Relaxed structures: Fm-3m TiN(100) on P4/nmm BaZrN2(001)

10 cells of TiN(100) on 5 of BaZrN2(001), with [021] along [120]; the film is strained by −1.7% and −1.7% in the plane and +0.8% along its normal. The learned potential PET-MAD placed the film on the substrate, for up to three pairs of terminations. DFT then relaxed up to 6 Å on each side of the interface, with the rest of the substrate held and the rest of the film rigid, and the same atoms of each slab alone.

The interface (30 Ba, 120 N, 60 Ti and 30 Zr atoms), relaxed in r2SCAN+rVV10:
240
Lattice="4.1627 8.3253 0 -8.3253 4.1627 0 0 0 50.4" pbc="T T F"
Ba -4.155 2.078 6.952
Ba 0.007 2.078 6.952
Ba -4.155 6.241 6.952
Ba 0.008 6.241 6.952
Ba -4.155 10.404 6.952
N -6.248 4.157 7.301
N -2.086 4.157 7.301
N 2.077 4.157 7.301
N -2.085 8.32 7.301
N 2.077 8.32 7.301
Zr -6.243 4.161 9.277
Zr -2.081 4.161 9.277
Zr -6.243 8.323 9.277
Zr -2.081 8.323 9.277
Zr 2.082 8.323 9.277
N -2.082 2.079 10.014
N -4.16 4.159 10.011
N 0.002 4.159 10.011
N -6.244 6.242 10.014
N -2.082 6.242 10.014
N 2.081 6.242 10.014
N -4.16 8.322 10.011
N 0.002 8.322 10.011
N -2.082 10.404 10.014
N -4.16 12.485 10.011
Zr -4.163 2.081 10.734
Zr 0 2.081 10.734
Zr -4.163 6.244 10.734
Zr 0 6.244 10.734
Zr -4.163 10.406 10.734
N -4.163 2.081 12.724
N 0 2.081 12.724
N -4.163 6.244 12.724
N 0 6.244 12.724
N -4.163 10.407 12.724
Ba -6.244 4.163 12.906
Ba -2.081 4.163 12.906
Ba 2.081 4.163 12.906
Ba -2.081 8.325 12.906
Ba 2.081 8.325 12.906
Ba -4.163 2.081 15.451
Ba 0 2.081 15.451
Ba -4.163 6.244 15.451
Ba 0 6.244 15.451
Ba -4.163 10.407 15.451
N -6.244 4.163 15.634
N -2.081 4.163 15.634
N 2.081 4.163 15.634
N -2.081 8.325 15.634
N 2.081 8.325 15.634
Zr -6.244 4.163 17.626
Zr -2.081 4.163 17.626
Zr 2.081 4.163 17.626
Zr -2.081 8.325 17.626
Zr 2.081 8.325 17.626
N 0 0 18.36
N -2.081 2.081 18.36
N -4.163 4.163 18.36
N 0 4.163 18.36
N -6.244 6.244 18.36
N -2.081 6.244 18.36
N 2.081 6.244 18.36
N -4.163 8.325 18.36
N 0 8.325 18.36
N -2.081 10.407 18.36
Zr -4.163 2.081 19.094
Zr 0 2.081 19.094
Zr -4.163 6.244 19.094
Zr 0 6.244 19.094
Zr -4.163 10.407 19.094
N -4.163 2.081 21.085
N 0 2.081 21.085
N -4.163 6.244 21.085
N 0 6.244 21.085
N -4.163 10.407 21.085
Ba -6.244 4.163 21.268
Ba -2.081 4.163 21.268
Ba 2.081 4.163 21.268
Ba -2.081 8.325 21.268
Ba 2.081 8.325 21.268
Ba -4.163 2.081 23.813
Ba 0 2.081 23.813
Ba -4.163 6.244 23.813
Ba 0 6.244 23.813
Ba -4.163 10.407 23.813
N -6.244 4.163 23.996
N -2.081 4.163 23.996
N 2.081 4.163 23.996
N -2.081 8.325 23.996
N 2.081 8.325 23.996
Zr -6.241 4.162 25.988
Zr -2.081 4.16 25.987
Zr 2.081 4.162 25.99
Zr -2.081 8.328 25.987
Zr 2.079 8.325 25.986
N 0 -0.001 26.686
N -2.093 2.076 26.736
N -4.157 4.149 26.739
N -0.003 4.159 26.728
N -6.241 6.241 26.721
N -2.079 6.245 26.686
N 2.076 6.246 26.723
N -4.161 8.33 26.717
N -0.004 8.338 26.741
N -2.068 10.411 26.744
Zr -4.16 2.081 27.497
Zr -0.007 2.075 27.456
Zr -4.157 6.238 27.452
Zr -0.006 6.251 27.456
Zr -4.157 10.412 27.452
N -0.056 2.057 29.422
N -4.141 6.203 29.415
N -0.017 6.297 29.425
N -4.127 10.422 29.419
N 0.009 10.398 29.507
Ba 2.062 8.342 29.647
Ba -6.231 4.141 29.661
Ba -2.095 4.142 29.657
Ba 2.087 4.179 29.68
Ba -2.055 8.339 29.65
N -2.406 3.28 32.503
N -5.362 3.693 32.509
N 1.347 8.65 32.495
N -1.611 9.06 32.5
Ti 0.068 10.339 32.529
N 0.514 2.864 32.636
N 0.936 5.729 32.62
N -2.01 6.165 32.564
N -4.947 6.602 32.645
N -4.521 9.469 32.63
N -4.084 12.416 32.564
Ti -1.122 1.615 32.709
Ti -3.696 4.967 32.731
Ti -0.321 7.365 32.7
Ti -2.886 10.729 32.723
Ti -0.729 4.516 32.798
Ti -6.597 5.366 32.811
Ti 2.594 6.971 32.786
Ti -3.287 7.814 32.799
Ti -6.167 8.246 32.886
N -1.183 1.593 34.725
Ti -2.447 3.247 34.737
Ti -5.332 3.644 34.742
N -3.674 4.911 34.735
N -0.337 7.425 34.721
Ti 1.317 8.69 34.728
Ti -1.564 9.085 34.733
N 0.075 10.33 34.657
N -2.831 10.744 34.73
Ti 0.47 2.836 34.821
N -0.763 4.503 34.768
N -6.585 5.33 34.776
Ti 0.905 5.775 34.813
Ti -2.003 6.168 34.781
Ti -4.915 6.566 34.826
N 2.572 7.008 34.762
N -3.248 7.834 34.77
N -6.169 8.25 34.822
Ti -4.484 9.504 34.818
Ti -4.091 12.413 34.781
Ti -1.178 1.588 36.832
Ti -0.76 4.502 36.848
Ti -3.67 4.916 36.835
Ti 2.571 7.004 36.845
Ti -0.341 7.421 36.83
Ti -3.252 7.835 36.849
Ti 0.076 10.331 36.823
Ti -2.835 10.747 36.833
N 0.49 2.836 36.922
N -2.424 3.253 36.886
N -5.335 3.668 36.888
Ti -6.583 5.333 36.851
N 0.906 5.754 36.918
N -2.005 6.168 36.904
N -4.918 6.583 36.924
Ti -6.168 8.25 36.874
N 1.323 8.668 36.883
N -1.587 9.083 36.885
N -4.502 9.501 36.92
N -4.088 12.412 36.904
N -1.173 1.589 38.981
Ti 0.491 2.839 39.014
Ti -2.423 3.255 39.014
Ti -5.337 3.671 39.014
N -0.757 4.502 38.981
N -3.67 4.919 38.981
N -6.584 5.335 38.981
Ti 0.907 5.753 39.014
Ti -2.006 6.169 39.014
Ti -4.92 6.585 39.014
N 2.574 7 38.981
N -0.34 7.416 38.981
N -3.254 7.833 38.981
N -6.168 8.249 38.981
Ti 1.324 8.667 39.014
Ti -1.59 9.083 39.014
Ti -4.504 9.499 39.014
N 0.076 10.33 38.981
N -2.838 10.746 38.981
Ti -4.088 12.413 39.014
Ti -1.176 1.588 41.101
N 0.491 2.837 41.124
N -2.423 3.253 41.124
N -5.337 3.669 41.124
Ti -0.76 4.502 41.101
Ti -3.674 4.918 41.101
Ti -6.588 5.334 41.101
N 0.907 5.75 41.124
N -2.006 6.167 41.124
N -4.92 6.583 41.124
Ti 2.57 6.999 41.101
Ti -0.344 7.416 41.101
Ti -3.257 7.832 41.101
Ti -6.171 8.248 41.101
N 1.324 8.664 41.124
N -1.59 9.081 41.124
N -4.504 9.497 41.124
Ti 0.073 10.33 41.101
Ti -2.841 10.746 41.101
N -4.088 12.411 41.124
Ti 0.491 2.837 43.121
Ti -2.423 3.253 43.121
Ti -5.337 3.669 43.121
Ti 0.907 5.75 43.121
Ti -2.007 6.167 43.121
Ti -4.921 6.583 43.121
Ti 1.323 8.664 43.121
Ti -1.59 9.081 43.121
Ti -4.504 9.497 43.121
Ti -4.088 12.411 43.121
N -1.174 1.589 43.323
N -0.757 4.503 43.323
N -3.671 4.919 43.323
N -6.585 5.335 43.323
N 2.573 7.001 43.323
N -0.341 7.417 43.323
N -3.255 7.833 43.323
N -6.169 8.249 43.323
N 0.075 10.331 43.323
N -2.839 10.747 43.323

The strained slab of Fm-3m TiN(100) alone (60 N and 60 Ti atoms), relaxed in r2SCAN+rVV10:
120
Lattice="4.1627 8.3253 0 -8.3253 4.1627 0 0 0 24" pbc="T T F"
N 0.494 2.839 6.635
N -2.42 3.255 6.635
N -5.334 3.671 6.635
N 0.91 5.752 6.635
N -2.004 6.169 6.635
N -4.918 6.585 6.635
N 1.327 8.666 6.635
N -1.587 9.083 6.635
N -4.501 9.499 6.635
N -4.085 12.413 6.635
Ti -1.171 1.59 6.824
Ti -0.755 4.504 6.825
Ti -3.669 4.92 6.825
Ti -6.582 5.336 6.824
Ti 2.575 7.001 6.824
Ti -0.339 7.418 6.824
Ti -3.253 7.834 6.825
Ti -6.166 8.25 6.824
Ti 0.078 10.332 6.824
Ti -2.836 10.748 6.825
N -1.171 1.59 8.811
N -0.754 4.504 8.811
N -3.668 4.92 8.811
N -6.582 5.336 8.811
N 2.575 7.002 8.811
N -0.338 7.418 8.811
N -3.252 7.834 8.811
N -6.166 8.25 8.811
N 0.078 10.332 8.811
N -2.836 10.748 8.811
Ti 0.494 2.839 8.859
Ti -2.42 3.255 8.859
Ti -5.333 3.671 8.859
Ti 0.91 5.753 8.859
Ti -2.003 6.169 8.859
Ti -4.917 6.585 8.859
Ti 1.327 8.667 8.859
Ti -1.587 9.083 8.859
Ti -4.501 9.499 8.859
Ti -4.085 12.413 8.859
Ti -1.17 1.59 10.905
Ti -0.754 4.504 10.905
Ti -3.668 4.92 10.905
Ti -6.582 5.337 10.905
Ti 2.576 7.002 10.905
Ti -0.338 7.418 10.905
Ti -3.252 7.834 10.905
Ti -6.165 8.251 10.905
Ti 0.079 10.332 10.905
Ti -2.835 10.748 10.905
N 0.495 2.839 10.976
N -2.419 3.255 10.976
N -5.333 3.671 10.976
N 0.911 5.753 10.976
N -2.003 6.169 10.976
N -4.917 6.585 10.976
N 1.327 8.667 10.976
N -1.586 9.083 10.976
N -4.5 9.499 10.976
N -4.084 12.413 10.976
N -1.17 1.589 13.05
N -0.754 4.503 13.05
N -3.667 4.92 13.05
N -6.581 5.336 13.05
N 2.576 7.001 13.05
N -0.337 7.417 13.05
N -3.251 7.834 13.05
N -6.165 8.25 13.05
N 0.079 10.331 13.05
N -2.835 10.747 13.05
Ti 0.494 2.84 13.083
Ti -2.42 3.256 13.083
Ti -5.334 3.672 13.083
Ti 0.91 5.754 13.083
Ti -2.003 6.17 13.083
Ti -4.917 6.586 13.083
Ti 1.327 8.668 13.083
Ti -1.587 9.084 13.083
Ti -4.501 9.5 13.083
Ti -4.085 12.414 13.083
Ti -1.173 1.589 15.169
N 0.494 2.838 15.192
N -2.42 3.254 15.192
N -5.334 3.67 15.192
Ti -0.757 4.503 15.169
Ti -3.671 4.919 15.169
Ti -6.585 5.335 15.169
N 0.91 5.751 15.192
N -2.004 6.168 15.192
N -4.918 6.584 15.192
Ti 2.573 7 15.169
Ti -0.341 7.417 15.169
Ti -3.255 7.833 15.169
Ti -6.168 8.249 15.169
N 1.327 8.665 15.192
N -1.587 9.082 15.192
N -4.501 9.498 15.192
Ti 0.076 10.331 15.169
Ti -2.838 10.747 15.169
N -4.085 12.412 15.192
Ti 0.494 2.838 17.189
Ti -2.42 3.254 17.189
Ti -5.334 3.67 17.189
Ti 0.91 5.751 17.189
Ti -2.004 6.168 17.189
Ti -4.918 6.584 17.189
Ti 1.326 8.665 17.189
Ti -1.587 9.082 17.189
Ti -4.501 9.498 17.189
Ti -4.085 12.412 17.189
N -1.171 1.59 17.391
N -0.754 4.504 17.391
N -3.668 4.92 17.391
N -6.582 5.337 17.391
N 2.576 7.002 17.391
N -0.338 7.418 17.391
N -3.252 7.834 17.391
N -6.166 8.25 17.391
N 0.078 10.332 17.391
N -2.836 10.748 17.391
